Relaxed point defects in OsMg15Br6Cl26 (C2/m)

Each is one defect in a periodic cell, named by the atoms that it adds and removes. Nearby atoms may have rearranged, and its site needn't be the most stable one. Unless it was free, the lattice is the bulk crystal's, which may come from another functional.

One Br vacancy (Br11Cl52Mg30Os2, charge -1), loosely relaxed in r2SCAN+rVV10:
95
Lattice="-11.8342 0 0.0019 -5.9157 0 -12.6438 0 -14.5976 0" pbc="T T T"
Mg -17.732 -3.613 -12.623
Mg -17.476 -11.439 -12.524
Os -5.921 -14.202 -12.409
Cl -10.512 -12.793 -11.574
Cl -16.335 -9.23 -11.626
Br -10.332 -9.088 -11.61
Cl -16.363 -5.468 -11.599
Br -10.342 -5.501 -11.608
Cl -10.528 -1.805 -11.576
Br -16.295 -1.589 -11.538
Br -13.292 -7.292 -10.573
Cl -13.219 -14.574 -10.508
Cl -13.182 -10.958 -10.51
Cl -7.215 -10.953 -10.539
Cl -7.197 -7.337 -10.547
Cl -7.259 -3.716 -10.51
Cl -13.198 -3.625 -10.497
Br -7.557 -0.011 -10.504
Mg -5.637 -12.931 -9.968
Mg -11.844 -12.768 -9.456
Mg -5.849 -9.217 -9.543
Mg -5.867 -5.514 -9.499
Mg -11.869 -1.8 -9.453
Mg -11.809 -9.142 -9.426
Mg -11.819 -5.434 -9.414
Mg -5.991 -1.829 -9.44
Cl -4.496 -11.048 -8.513
Cl -4.496 -7.339 -8.459
Cl -10.501 -14.592 -8.394
Cl -10.467 -10.957 -8.392
Cl -10.464 -7.282 -8.372
Cl -4.555 -3.665 -8.422
Cl -10.47 -3.605 -8.39
Cl -4.585 -0.032 -8.4
Cl -13.208 -12.753 -7.36
Cl -7.223 -9.156 -7.432
Cl -7.244 -5.518 -7.4
Cl -7.306 -12.79 -7.332
Cl -13.184 -9.102 -7.349
Cl -13.18 -5.448 -7.332
Cl -7.319 -1.875 -7.338
Cl -13.201 -1.818 -7.337
Mg -5.98 -14.571 -6.354
Mg -5.906 -11.037 -6.431
Mg -5.874 -7.345 -6.382
Mg -11.852 -14.571 -6.293
Mg -11.837 -10.927 -6.298
Mg -11.812 -7.278 -6.279
Mg -5.912 -3.666 -6.341
Mg -11.818 -3.617 -6.271
Cl -4.559 -12.809 -5.268
Cl -10.508 -12.746 -5.251
Cl -4.532 -9.18 -5.343
Cl -4.534 -5.482 -5.308
Cl -4.592 -1.821 -5.278
Cl -10.478 -9.108 -5.237
Cl -10.446 -5.443 -5.245
Cl -10.476 -1.779 -5.215
Cl -7.285 -10.966 -4.274
Cl -7.245 -7.32 -4.299
Cl -13.218 -14.585 -4.238
Cl -13.238 -10.886 -4.245
Cl -13.186 -7.251 -4.212
Cl -7.296 -3.665 -4.249
Cl -13.17 -3.64 -4.196
Cl -7.327 -0.014 -4.214
Mg -5.907 -9.176 -3.263
Mg -5.958 -12.785 -3.195
Mg -11.933 -12.708 -3.16
Mg -5.913 -5.466 -3.233
Mg -5.954 -1.823 -3.186
Mg -11.87 -9.098 -3.105
Mg -11.807 -5.448 -3.126
Mg -11.839 -1.766 -3.092
Cl -4.589 -10.986 -2.15
Cl -10.502 -10.926 -2.131
Cl -10.439 -7.28 -2.128
Br -4.43 -7.306 -2.091
Cl -10.441 -3.62 -2.098
Cl -4.596 -3.627 -2.141
Cl -4.625 -0.012 -2.116
Br -10.391 -14.417 -1.916
Cl -7.307 -12.772 -1.053
Br -1.646 -12.738 -1.05
Br -7.384 -9.083 -1.059
Cl -1.354 -9.055 -1.082
Cl -7.317 -1.817 -1.06
Br -7.399 -5.521 -1.047
Cl -1.301 -5.479 -1.038
Br -1.541 -1.85 -1.042
Mg -5.969 -14.591 0.002
Mg -5.916 -10.993 -0.006
Mg -11.795 -7.378 -0.018
Os -5.902 -7.299 -0.008
Mg -5.938 -3.601 -0.004

One Os vacancy (Br12Cl52Mg30Os, charge -2), loosely relaxed in r2SCAN+rVV10:
95
Lattice="-11.8342 0 0.0019 -5.9157 0 -12.6438 0 -14.5976 0" pbc="T T T"
Cl -10.48 -12.789 -11.576
Cl -16.407 -9.079 -11.585
Br -10.336 -9.085 -11.618
Cl -16.407 -5.514 -11.586
Br -10.333 -5.512 -11.617
Cl -10.479 -1.808 -11.576
Br -16.192 -12.69 -11.543
Br -16.189 -1.904 -11.541
Br -13.295 -7.299 -10.561
Cl -13.147 -10.95 -10.499
Cl -7.288 -10.898 -10.491
Cl -7.274 -7.296 -10.499
Cl -7.285 -3.696 -10.492
Cl -13.146 -3.646 -10.498
Cl -13.173 0.001 -10.528
Br -7.459 0 -10.444
Mg -11.828 -12.788 -9.465
Mg -5.905 -12.81 -9.54
Mg -5.908 -9.136 -9.492
Mg -5.906 -5.459 -9.492
Mg -11.827 -1.808 -9.465
Mg -5.9 -1.783 -9.539
Mg -11.8 -9.153 -9.427
Mg -11.8 -5.444 -9.427
Cl -4.519 -14.596 -8.358
Cl -10.451 -10.963 -8.401
Cl -4.556 -10.91 -8.381
Cl -10.457 -7.298 -8.385
Cl -4.548 -7.298 -8.417
Cl -4.553 -3.685 -8.38
Cl -10.45 -3.634 -8.401
Cl -10.492 0.001 -8.392
Cl -13.207 -12.762 -7.392
Cl -13.187 -9.119 -7.36
Cl -7.283 -9.112 -7.366
Cl -13.186 -5.477 -7.359
Cl -7.282 -5.482 -7.366
Cl -13.207 -1.833 -7.392
Cl -7.259 -12.751 -7.33
Cl -7.258 -1.845 -7.331
Mg -11.836 -10.96 -6.306
Mg -5.914 -10.96 -6.337
Mg -11.823 -7.298 -6.298
Mg -5.925 -7.298 -6.347
Mg -11.835 -3.635 -6.306
Mg -5.913 -3.635 -6.337
Mg -11.849 0.001 -6.297
Mg -5.899 0.001 -6.344
Cl -4.541 -12.762 -5.25
Cl -10.49 -12.749 -5.312
Cl -10.465 -9.112 -5.277
Cl -4.565 -9.119 -5.281
Cl -10.466 -5.483 -5.277
Cl -4.564 -5.477 -5.281
Cl -10.49 -1.845 -5.311
Cl -4.54 -1.834 -5.25
Cl -13.194 -10.91 -4.262
Cl -7.291 -7.298 -4.26
Cl -13.194 -3.684 -4.262
Cl -13.227 0.001 -4.282
Cl -7.258 0.001 -4.25
Cl -7.298 -10.962 -4.241
Cl -13.199 -7.297 -4.226
Cl -7.296 -3.634 -4.24
Mg -5.921 -12.789 -3.178
Mg -5.95 -9.151 -3.212
Mg -11.841 -9.136 -3.151
Mg -11.842 -5.457 -3.151
Mg -5.949 -5.446 -3.211
Mg -5.921 -1.807 -3.178
Mg -11.845 -12.81 -3.102
Mg -11.843 -1.783 -3.1
Br -10.287 -14.594 -2.199
Cl -10.462 -10.898 -2.152
Cl -10.46 -3.697 -2.153
Cl -4.603 -10.951 -2.144
Cl -10.477 -7.296 -2.143
Br -4.444 -7.299 -2.085
Cl -4.602 -3.645 -2.144
Cl -4.575 0.001 -2.113
Cl -7.268 -12.788 -1.066
Br -1.559 -12.691 -1.1
Cl -1.342 -9.079 -1.057
Cl -1.341 -5.514 -1.056
Br -1.56 -1.903 -1.099
Cl -7.268 -1.809 -1.066
Br -7.419 -9.089 -1.018
Br -7.42 -5.507 -1.019
Mg -5.916 -11.008 0.001
Mg -0.001 -11.02 -0.001
Os -5.916 -7.296 -0.009
Mg 0.001 -7.297 0.001
Mg -11.833 -3.572 0.002
Mg -5.916 -3.59 0.002
Mg -5.917 0 0.001

One interstitial Cl atom (Br12Cl53Mg30Os2, charge -1), relaxed in r2SCAN+rVV10:
97
Lattice="-11.8342 0 0.0019 -5.9157 0 -12.6438 0 -14.5976 0" pbc="T T T"
Br -16.236 -12.8 -11.653
Br -16.239 -1.805 -11.655
Cl -10.511 -12.755 -11.591
Cl -16.356 -9.085 -11.618
Br -10.351 -9.081 -11.591
Cl -16.357 -5.518 -11.618
Br -10.352 -5.519 -11.591
Cl -10.513 -1.847 -11.592
Br -13.327 -7.301 -10.587
Cl -13.297 0 -10.624
Br -7.373 -0.003 -10.557
Cl -13.231 -10.94 -10.539
Cl -7.208 -10.881 -10.541
Cl -7.223 -7.302 -10.513
Cl -13.233 -3.662 -10.541
Cl -7.208 -3.722 -10.542
Mg -11.948 -12.767 -9.508
Mg -5.81 -12.727 -9.464
Mg -5.837 -9.109 -9.481
Mg -5.838 -5.494 -9.481
Mg -5.81 -1.877 -9.464
Mg -11.952 -1.834 -9.509
Mg -11.851 -9.15 -9.425
Mg -11.853 -5.451 -9.426
Cl -10.58 -0.003 -8.783
Cl -4.405 -10.875 -8.465
Cl -4.406 -3.73 -8.465
Cl -10.527 -10.945 -8.408
Cl -10.523 -7.301 -8.371
Cl -4.455 -7.302 -8.447
Cl -10.533 -3.655 -8.407
Cl -4.667 -0.003 -8.299
Cl -7.189 -12.427 -7.53
Cl -7.19 -2.177 -7.531
Cl -13.276 -9.109 -7.37
Cl -7.183 -9.078 -7.386
Cl -13.28 -5.493 -7.371
Cl -7.185 -5.527 -7.386
Cl -13.125 -12.842 -7.342
Cl -13.127 -1.76 -7.343
Mg -5.837 -7.302 -6.351
Mg -11.963 -10.915 -6.317
Mg -5.78 -10.915 -6.334
Mg -11.913 -7.299 -6.302
Mg -11.969 -3.688 -6.316
Mg -5.782 -3.689 -6.335
Mg -11.311 0 -6.326
Cl -8.877 -0.003 -6.33
Mg -6.442 -0.003 -6.327
Cl -4.62 -12.84 -5.309
Cl -10.565 -9.075 -5.267
Cl -4.472 -9.109 -5.281
Cl -10.566 -5.524 -5.266
Cl -4.473 -5.494 -5.28
Cl -4.624 -1.763 -5.309
Cl -10.555 -12.425 -5.117
Cl -10.562 -2.174 -5.119
Cl -13.088 -0.002 -4.351
Cl -7.227 -7.301 -4.282
Cl -13.342 -10.873 -4.186
Cl -7.219 -10.945 -4.245
Cl -13.294 -7.301 -4.206
Cl -13.348 -3.728 -4.186
Cl -7.222 -3.658 -4.247
Cl -7.175 -0.001 -3.875
Mg -11.94 -12.727 -3.19
Mg -11.911 -9.107 -3.17
Mg -5.899 -9.15 -3.225
Mg -11.914 -5.492 -3.171
Mg -5.901 -5.451 -3.224
Mg -11.944 -1.874 -3.189
Mg -5.802 -12.769 -3.148
Mg -5.805 -1.833 -3.147
Cl -10.544 -10.882 -2.108
Cl -4.52 -10.942 -2.114
Cl -10.529 -7.299 -2.136
Br -4.422 -7.3 -2.066
Cl -10.545 -3.719 -2.108
Cl -4.521 -3.659 -2.115
Br -10.384 -0.003 -2.091
Cl -4.46 -0.002 -2.027
Cl -7.241 -12.755 -1.065
Br -7.404 -9.081 -1.059
Br -7.406 -5.521 -1.059
Cl -7.243 -1.845 -1.065
Br -1.511 -12.8 -1.001
Cl -1.395 -9.085 -1.034
Cl -1.396 -5.518 -1.034
Br -1.512 -1.802 -0.999
Mg -5.918 -10.978 -0.005
Mg -0.001 -10.875 -0.004
Os -5.915 -7.3 -0.007
Mg -0.002 -7.301 -0.004
Mg -0.003 -3.729 -0.005
Mg -5.92 -3.623 -0.007
Mg -5.92 -0.002 -0.004
Os -0.002 -0.001 0

One interstitial Br atom (Br13Cl52Mg30Os2, charge -1), relaxed in r2SCAN+rVV10:
97
Lattice="-11.8342 0 0.0019 -5.9157 0 -12.6438 0 -14.5976 0" pbc="T T T"
Br -16.229 -12.8 -11.681
Br -16.229 -1.803 -11.681
Cl -10.527 -12.752 -11.577
Cl -16.35 -9.083 -11.628
Br -10.349 -9.08 -11.582
Cl -16.351 -5.52 -11.629
Br -10.351 -5.52 -11.583
Cl -10.528 -1.849 -11.577
Cl -13.339 -0.001 -10.659
Cl -13.253 -10.927 -10.556
Br -13.33 -7.3 -10.591
Cl -13.254 -3.674 -10.556
Cl -7.188 -10.882 -10.537
Cl -7.206 -7.302 -10.507
Cl -7.189 -3.722 -10.538
Br -7.339 -0.003 -10.528
Mg -12.006 -12.762 -9.52
Mg -5.757 -12.717 -9.477
Mg -5.817 -9.112 -9.482
Mg -5.817 -5.492 -9.483
Mg -5.756 -1.887 -9.477
Mg -12.008 -1.839 -9.52
Mg -11.862 -9.15 -9.425
Mg -11.863 -5.45 -9.425
Cl -10.674 -0.002 -8.796
Cl -4.352 -10.856 -8.481
Cl -4.441 -7.301 -8.452
Cl -4.352 -3.749 -8.482
Cl -10.573 -10.96 -8.395
Cl -10.537 -7.3 -8.367
Cl -10.575 -3.641 -8.394
Cl -4.597 -0.003 -8.325
Cl -7.097 -12.414 -7.537
Cl -7.097 -2.191 -7.539
Cl -13.303 -9.094 -7.377
Cl -7.156 -9.079 -7.384
Cl -13.305 -5.509 -7.378
Cl -7.156 -5.526 -7.385
Cl -13.193 -12.828 -7.348
Cl -13.196 -1.773 -7.348
Mg -5.82 -7.302 -6.352
Mg -12.023 -10.9 -6.311
Mg -5.721 -10.9 -6.34
Mg -11.93 -7.301 -6.299
Mg -12.028 -3.702 -6.311
Mg -5.721 -3.704 -6.341
Mg -11.467 -0.002 -6.33
Br -8.876 -0.005 -6.332
Mg -6.285 -0.002 -6.323
Cl -4.555 -12.829 -5.303
Cl -10.592 -9.077 -5.267
Cl -4.442 -9.094 -5.276
Cl -10.594 -5.524 -5.267
Cl -4.443 -5.509 -5.277
Cl -4.558 -1.772 -5.303
Cl -10.651 -12.416 -5.111
Cl -10.656 -2.187 -5.11
Cl -7.177 -10.959 -4.259
Cl -7.213 -7.301 -4.285
Cl -7.178 -3.642 -4.26
Cl -13.155 -0.002 -4.327
Cl -13.396 -10.855 -4.17
Cl -13.308 -7.301 -4.199
Cl -13.398 -3.747 -4.169
Cl -7.083 0 -3.862
Mg -11.996 -12.716 -3.174
Mg -11.933 -9.11 -3.168
Mg -5.886 -9.15 -3.23
Mg -11.934 -5.491 -3.168
Mg -5.887 -5.451 -3.231
Mg -11.996 -1.884 -3.171
Mg -5.748 -12.762 -3.134
Mg -5.751 -1.839 -3.134
Cl -10.563 -10.882 -2.114
Cl -4.499 -10.928 -2.097
Cl -10.543 -7.301 -2.145
Br -4.423 -7.299 -2.058
Cl -10.564 -3.72 -2.114
Cl -4.501 -3.673 -2.096
Br -10.411 -0.002 -2.124
Cl -4.418 -0.002 -1.995
Cl -7.226 -12.75 -1.077
Br -7.398 -9.08 -1.074
Br -7.398 -5.521 -1.074
Cl -7.229 -1.85 -1.077
Br -1.525 -12.799 -0.969
Cl -1.402 -9.083 -1.023
Cl -1.402 -5.52 -1.023
Br -1.527 -1.804 -0.968
Mg -5.918 -10.974 -0.004
Mg -11.835 -10.869 -0.003
Mg -11.835 -7.301 -0.003
Os -5.92 -7.301 -0.001
Mg -0.002 -3.734 -0.005
Mg -5.919 -3.626 -0.004
Os -11.835 -0.004 -0.007
Mg -5.92 -0.002 -0.005

One interstitial Os atom (Br12Cl52Mg30Os3, charge +2), loosely relaxed in r2SCAN+rVV10:
97
Lattice="-11.8342 0 0.0019 -5.9157 0 -12.6438 0 -14.5976 0" pbc="T T T"
Mg -11.859 -14.517 -12.574
Mg -11.854 -10.989 -12.638
Os -11.915 -7.243 -12.627
Mg -6.007 -3.673 -12.629
Br -16.237 -12.817 -11.621
Cl -10.472 -12.766 -11.567
Cl -16.349 -9.094 -11.607
Br -10.392 -9.025 -11.627
Br -10.383 -5.499 -11.575
Cl -16.218 -5.371 -11.635
Cl -10.549 -1.795 -11.579
Br -16.142 -1.74 -11.564
Cl -7.128 -7.211 -10.587
Cl -13.368 -3.634 -10.638
Br -7.349 -0.022 -10.607
Cl -13.216 -14.565 -10.507
Cl -13.191 -10.96 -10.51
Cl -7.234 -10.898 -10.533
Br -13.355 -7.308 -10.536
Cl -7.211 -3.672 -10.505
Mg -5.856 -9.119 -9.477
Mg -11.823 -12.734 -9.449
Mg -5.89 -12.724 -9.431
Mg -11.835 -9.174 -9.406
Mg -11.841 -5.549 -9.375
Mg -5.874 -5.457 -9.384
Mg -11.869 -1.728 -9.445
Mg -5.941 -1.831 -9.345
Cl -10.573 -3.625 -8.505
Cl -10.463 -14.583 -8.435
Cl -10.445 -10.951 -8.406
Cl -4.514 -10.932 -8.4
Cl -10.468 -7.315 -8.38
Cl -4.503 -7.275 -8.427
Cl -4.518 -3.636 -8.403
Cl -4.56 -0.009 -8.381
Cl -13.202 -12.763 -7.383
Cl -7.284 -12.761 -7.376
Cl -7.251 -9.105 -7.412
Cl -7.271 -5.47 -7.372
Cl -13.215 -1.822 -7.372
Cl -13.21 -9.129 -7.343
Cl -13.212 -5.468 -7.327
Cl -7.31 -1.839 -7.33
Mg -11.837 -14.567 -6.348
Mg -5.935 -14.573 -6.309
Mg -11.835 -10.947 -6.323
Mg -5.916 -10.947 -6.325
Mg -11.831 -7.328 -6.3
Mg -5.897 -7.321 -6.34
Mg -11.834 -3.648 -6.324
Mg -5.917 -3.648 -6.324
Cl -10.459 -12.764 -5.305
Cl -10.466 -9.13 -5.265
Cl -4.548 -9.132 -5.273
Cl -10.452 -5.476 -5.277
Cl -4.523 -5.459 -5.318
Cl -10.455 -1.831 -5.321
Cl -4.563 -1.827 -5.275
Cl -4.581 -12.789 -5.237
Cl -13.2 -14.579 -4.27
Cl -7.272 -7.289 -4.267
Cl -7.318 -10.961 -4.248
Cl -13.223 -10.943 -4.24
Cl -13.206 -7.31 -4.213
Cl -7.316 -3.661 -4.243
Cl -7.328 -0.02 -4.222
Cl -13.094 -3.672 -4.144
Mg -5.893 -5.465 -3.305
Mg -5.96 -1.838 -3.264
Mg -11.825 -1.746 -3.269
Mg -5.975 -12.775 -3.172
Mg -11.833 -12.722 -3.239
Mg -11.845 -9.159 -3.197
Mg -5.942 -9.171 -3.22
Mg -11.8 -5.567 -3.203
Br -10.307 -14.586 -2.113
Cl -4.599 -10.992 -2.116
Cl -10.474 -10.931 -2.139
Cl -10.45 -7.327 -2.141
Cl -4.624 -3.627 -2.143
Cl -4.703 -0.085 -2.063
Br -4.485 -7.275 -2.04
Cl -10.297 -3.664 -2.009
Cl -1.36 -9.128 -1.081
Br -7.523 -5.553 -1.087
Cl -1.284 -5.502 -1.069
Br -1.454 -1.799 -1.075
Br -1.442 -12.868 -1.019
Cl -7.315 -12.797 -1.042
Br -7.426 -9.077 -1.024
Cl -7.448 -1.925 -1.016
Mg -11.806 -7.376 -0.074
Mg -11.81 -10.908 -0.009
Os -8.875 -3.647 -0.002
Mg -5.828 -3.619 -0.019
Os -11.751 -0.054 -0.023

One interstitial Os atom (Br12Cl52Mg30Os3, charge +1, atomic moments summing to 1 μB), loosely relaxed in r2SCAN+rVV10:
97
Lattice="-11.8342 0 0.0019 -5.9157 0 -12.6438 0 -14.5976 0" pbc="T T T"
Mg -11.923 -14.586 -12.593
Os -5.932 -14.532 -12.633
Mg -11.812 -11.023 -12.634
Mg -17.709 -3.596 -12.601
Cl -10.498 -12.841 -11.572
Br -16.286 -12.734 -11.599
Cl -16.345 -9.087 -11.607
Br -10.303 -9.132 -11.591
Br -10.382 -5.534 -11.608
Cl -16.176 -5.418 -11.61
Cl -10.622 -1.863 -11.601
Br -16.265 -1.597 -11.504
Br -7.424 -14.542 -10.571
Br -13.304 -7.364 -10.588
Cl -7.12 -7.202 -10.58
Cl -13.407 -3.65 -10.576
Cl -13.253 -14.578 -10.496
Cl -13.174 -10.977 -10.51
Cl -7.257 -10.862 -10.519
Cl -7.188 -3.666 -10.514
Mg -11.838 -12.766 -9.453
Mg -5.852 -9.098 -9.487
Mg -11.927 -1.783 -9.467
Mg -5.928 -12.7 -9.42
Mg -11.796 -9.186 -9.425
Mg -11.86 -5.542 -9.425
Mg -5.83 -5.436 -9.42
Mg -5.948 -1.788 -9.371
Cl -10.577 -3.637 -8.501
Cl -4.586 -14.559 -8.353
Cl -10.443 -10.986 -8.395
Cl -4.524 -10.921 -8.398
Cl -10.463 -7.307 -8.397
Cl -4.483 -7.275 -8.429
Cl -4.516 -3.606 -8.395
Cl -10.505 -0.022 -8.435
Cl -13.211 -12.766 -7.374
Cl -7.309 -12.74 -7.351
Cl -13.19 -9.13 -7.358
Cl -7.243 -9.097 -7.416
Cl -7.242 -5.475 -7.394
Cl -13.23 -1.83 -7.35
Cl -13.205 -5.48 -7.34
Cl -7.315 -1.834 -7.336
Mg -11.852 -14.576 -6.332
Mg -5.957 -14.575 -6.3
Mg -11.834 -10.946 -6.324
Mg -5.916 -10.946 -6.324
Mg -11.815 -7.318 -6.315
Mg -5.875 -7.318 -6.35
Mg -11.834 -3.649 -6.324
Mg -5.916 -3.649 -6.324
Cl -10.477 -12.762 -5.29
Cl -4.524 -9.152 -5.297
Cl -10.456 -9.127 -5.274
Cl -10.436 -5.468 -5.296
Cl -4.517 -5.464 -5.312
Cl -10.462 -1.819 -5.308
Cl -4.591 -1.823 -5.255
Cl -4.59 -12.795 -5.234
Cl -13.205 -14.587 -4.252
Cl -7.309 -10.969 -4.251
Cl -13.224 -10.905 -4.253
Cl -7.246 -7.335 -4.297
Cl -7.316 -3.692 -4.254
Cl -13.163 -7.274 -4.212
Cl -7.349 -0.021 -4.22
Cl -13.089 -3.662 -4.146
Mg -5.885 -5.509 -3.277
Mg -5.98 -12.794 -3.163
Mg -11.871 -12.707 -3.223
Mg -5.905 -9.192 -3.229
Mg -11.829 -9.126 -3.194
Mg -11.739 -5.515 -3.18
Mg -6.002 -1.862 -3.23
Mg -11.807 -1.755 -3.222
Br -10.362 -14.53 -2.058
Cl -4.576 -11.028 -2.13
Cl -10.492 -10.914 -2.138
Br -4.409 -7.352 -2.078
Cl -10.413 -7.316 -2.15
Cl -10.259 -3.649 -2.071
Cl -4.645 -3.633 -2.134
Cl -4.713 -0.094 -2.07
Br -1.53 -12.761 -1.059
Cl -1.335 -9.051 -1.077
Br -7.402 -5.699 -1.144
Cl -7.321 -12.804 -1.041
Br -7.38 -9.159 -1.048
Cl -1.211 -5.435 -1.048
Cl -7.49 -1.88 -1.037
Br -1.451 -1.764 -1.04
Mg -11.744 -7.307 -0.054
Mg -0.021 -10.87 -0.016
Os -5.9 -7.36 -0.016
Mg -5.958 -3.702 -0.046
Os -8.876 -3.649 -0.002

Cl in place of one Mg atom (Br12Cl53Mg29Os2, charge -1), loosely relaxed in r2SCAN+rVV10:
96
Lattice="-11.8342 0 0.0019 -5.9157 0 -12.6438 0 -14.5976 0" pbc="T T T"
Cl -16.144 -11.049 -11.875
Br -16.154 -13.353 -11.577
Cl -10.441 -12.801 -11.6
Br -10.31 -9.07 -11.634
Br -10.345 -5.48 -11.63
Cl -16.52 -5.398 -11.598
Br -16.339 -1.963 -11.634
Cl -10.477 -1.811 -11.598
Cl -16.264 -8.526 -11.407
Br -7.407 -14.585 -10.607
Br -13.253 -7.279 -10.552
Cl -13.093 -10.974 -10.5
Cl -7.367 -7.261 -10.505
Cl -7.381 -3.655 -10.493
Cl -13.182 -3.615 -10.509
Cl -13.143 -0.004 -10.526
Cl -7.325 -10.91 -10.362
Mg -5.939 -9.121 -9.557
Mg -11.762 -12.768 -9.468
Mg -5.996 -5.493 -9.483
Mg -11.818 -1.824 -9.478
Mg -5.997 -12.647 -9.432
Mg -11.752 -9.143 -9.431
Mg -11.797 -5.448 -9.432
Mg -5.991 -1.866 -9.423
Cl -10.419 -10.966 -8.389
Cl -4.532 -10.937 -8.393
Cl -10.446 -7.275 -8.382
Cl -4.608 -7.235 -8.365
Cl -4.619 -3.657 -8.406
Cl -10.461 -3.626 -8.411
Cl -10.446 -0.024 -8.436
Cl -4.627 -0.02 -8.395
Cl -13.186 -12.781 -7.424
Cl -13.19 -9.136 -7.403
Cl -7.276 -9.109 -7.353
Cl -13.209 -5.464 -7.384
Cl -7.346 -5.45 -7.352
Cl -13.21 -1.826 -7.406
Cl -7.304 -12.773 -7.312
Cl -7.346 -1.819 -7.336
Mg -11.858 -14.596 -6.347
Mg -5.947 -14.586 -6.306
Mg -11.822 -10.944 -6.314
Mg -5.91 -10.926 -6.333
Mg -11.849 -7.313 -6.319
Mg -5.965 -7.292 -6.324
Mg -11.864 -3.66 -6.336
Mg -5.981 -3.647 -6.317
Cl -10.476 -12.821 -5.355
Cl -4.56 -12.788 -5.269
Cl -10.49 -9.09 -5.319
Cl -4.557 -9.108 -5.278
Cl -10.502 -5.459 -5.286
Cl -4.603 -5.439 -5.278
Cl -10.494 -1.854 -5.313
Cl -4.603 -1.825 -5.27
Cl -13.236 -10.947 -4.296
Cl -13.222 -7.314 -4.264
Cl -13.266 -3.673 -4.277
Cl -13.197 -0.005 -4.278
Cl -7.313 -14.587 -4.205
Cl -7.27 -10.962 -4.247
Cl -7.31 -7.295 -4.239
Cl -7.34 -3.618 -4.214
Mg -11.899 -1.865 -3.261
Mg -5.921 -12.763 -3.177
Mg -11.804 -12.665 -3.193
Mg -5.933 -9.15 -3.208
Mg -11.894 -5.52 -3.204
Mg -5.97 -5.452 -3.206
Mg -5.959 -1.807 -3.171
Mg -11.82 -9.184 -3.095
Cl -10.324 -10.942 -2.487
Cl -10.585 -3.684 -2.154
Cl -4.559 -10.978 -2.137
Br -4.457 -7.286 -2.097
Cl -10.51 -7.246 -2.142
Cl -4.608 -3.612 -2.138
Br -10.369 -0.065 -2.105
Cl -4.582 -0.005 -2.133
Cl -1.349 -9.099 -1.12
Cl -1.471 -5.493 -1.121
Br -1.583 -1.808 -1.075
Cl -7.267 -12.782 -1.049
Br -1.38 -12.834 -1.035
Br -7.4 -9.09 -1.02
Br -7.434 -5.503 -1.017
Cl -7.295 -1.79 -1.043
Mg -0.141 -7.353 -0.06
Mg -5.899 -14.582 -0.01
Mg -5.881 -10.981 -0.003
Os -5.909 -7.287 -0.006
Mg -0.16 -3.756 -0.034
Mg -5.943 -3.6 -0.002
Os -11.848 -0.071 -0.038

Cl in place of one Mg atom (Br12Cl53Mg29Os2, charge -3), loosely relaxed in r2SCAN+rVV10:
96
Lattice="-11.8342 0 0.0019 -5.9157 0 -12.6438 0 -14.5976 0" pbc="T T T"
Os -11.838 -7.295 -12.563
Mg -17.691 -3.673 -12.628
Mg -11.772 -0.076 -12.563
Cl -16.432 -9.084 -11.681
Br -16.336 -12.794 -11.628
Br -10.36 -9.102 -11.552
Cl -16.32 -5.437 -11.611
Br -16.234 -1.745 -11.631
Cl -10.439 -12.811 -11.521
Br -10.346 -5.48 -11.524
Cl -10.446 -1.87 -11.52
Cl -7.23 -7.148 -10.771
Cl -7.37 -10.929 -10.623
Br -7.353 -0.005 -10.614
Cl -13.181 -11.006 -10.508
Br -13.419 -7.313 -10.52
Cl -13.202 -3.619 -10.503
Cl -7.216 -3.63 -10.544
Cl -13.17 -0.041 -10.456
Mg -11.825 -12.777 -9.461
Mg -6.011 -9.127 -9.544
Mg -11.892 -9.158 -9.437
Mg -11.926 -5.458 -9.435
Mg -5.929 -5.497 -9.434
Mg -11.831 -1.834 -9.44
Mg -5.87 -1.814 -9.391
Mg -5.958 -12.654 -9.291
Cl -4.534 -10.85 -8.708
Cl -4.494 -3.648 -8.464
Cl -4.532 -14.585 -8.38
Cl -10.495 -10.959 -8.392
Cl -10.605 -7.254 -8.404
Cl -4.593 -7.334 -8.442
Cl -10.489 -3.641 -8.403
Cl -10.471 -0.016 -8.403
Cl -7.716 -8.595 -8.014
Cl -7.423 -13.019 -7.451
Cl -13.206 -12.784 -7.375
Cl -7.256 -5.362 -7.411
Cl -13.22 -9.122 -7.33
Cl -13.237 -5.424 -7.312
Cl -7.247 -1.87 -7.349
Cl -13.193 -1.828 -7.348
Mg -5.961 -8.007 -6.405
Mg -11.834 -14.58 -6.332
Mg -5.949 -14.51 -6.276
Mg -11.856 -10.936 -6.326
Mg -11.851 -7.278 -6.306
Mg -5.89 -3.687 -6.313
Mg -11.816 -3.643 -6.318
Cl -6.272 -10.306 -5.939
Cl -10.493 -12.754 -5.296
Cl -10.482 -9.114 -5.286
Cl -10.405 -5.438 -5.319
Cl -4.457 -5.283 -5.266
Cl -10.439 -1.814 -5.316
Cl -4.578 -1.838 -5.262
Cl -4.54 -13.017 -5.071
Cl -4.047 -8.531 -4.954
Cl -13.221 -10.913 -4.256
Cl -7.238 -7.363 -4.335
Cl -13.172 -0.009 -4.257
Cl -13.091 -7.192 -4.192
Cl -7.282 -3.7 -4.184
Cl -13.137 -3.635 -4.228
Cl -7.353 -0.159 -4.149
Mg -5.94 -9.542 -3.706
Cl -7.707 -11.291 -3.458
Mg -5.833 -5.595 -3.314
Mg -5.998 -12.882 -3.163
Mg -11.866 -12.716 -3.224
Mg -11.845 -9.088 -3.194
Mg -11.704 -5.434 -3.2
Mg -5.909 -1.895 -3.171
Mg -11.786 -1.818 -3.221
Cl -10.405 -7.283 -2.151
Br -10.335 -14.552 -2.106
Cl -4.572 -11.071 -2.136
Cl -10.596 -10.901 -2.1
Cl -4.541 -3.655 -2.094
Cl -10.404 -3.62 -2.143
Cl -4.588 -0.097 -2.03
Br -4.469 -7.308 -1.937
Br -1.536 -12.833 -1.078
Cl -1.373 -9.039 -1.126
Cl -1.265 -5.424 -1.146
Br -1.451 -1.809 -1.072
Br -7.337 -9.072 -0.992
Br -7.381 -5.543 -1.035
Cl -7.256 -1.872 -0.996
Cl -7.237 -12.956 -0.823
Mg -11.759 -7.246 -0.075
Os -11.828 -14.584 -0.036
Mg -5.918 -11.015 -0.05
Mg -0.083 -10.882 -0.001
Mg -5.898 -3.665 -0.017
